Relaxed crystal structures

Zr2FeNi3 (R-3m), relaxed in r2SCAN:
{"group": "R-3m", "cell": {"a": 4.983, "c": 11.878}, "sites": [["Zr", "6c", 0, 0, 0.3731], ["Fe", "3a", 0, 0, 0], ["Ni", "9d", 0.5, 0, 0.5]]}

Zr2FeAl3 (R-3m), relaxed in PBE:
{"group": "R-3m", "cell": {"a": 5.284, "c": 12.59}, "sites": [["Zr", "6c", 0, 0, 0.3725], ["Fe", "3a", 0, 0, 0], ["Al", "9d", 0.5, 0, 0.5]]}
